Relaxed structures from a DFT study of gaseous MoFCl; name: chlorofluoromolybdenum

They can include metastable forms and fragments. An ion may have rearranged or come apart. Learned potentials proposed many of the starting structures.

The neutral form of MoFCl (1 Cl, 1 F and 1 Mo atoms, quintet), relaxed in ωB97X-D3(BJ):
3
pbc="F F F"
Mo -0.381 0.257 -0.343
F -1.029 -1.505 -0.294
Cl 1.41 1.248 0.637

The cation of MoFCl (1 Cl, 1 F and 1 Mo atoms, charge +1, quartet), relaxed in ωB97X-D3(BJ):
3
pbc="F F F"
Mo -0.325 0.251 -0.326
F -1.038 -1.391 -0.344
Cl 1.363 1.14 0.67

The anion of MoFCl (1 Cl, 1 F and 1 Mo atoms, charge -1, sextet), relaxed in ωB97X-D3(BJ):
3
pbc="F F F"
Mo -0.1 -0.091 -0.043
F -1.501 -1.422 -0.671
Cl 1.601 1.513 0.714
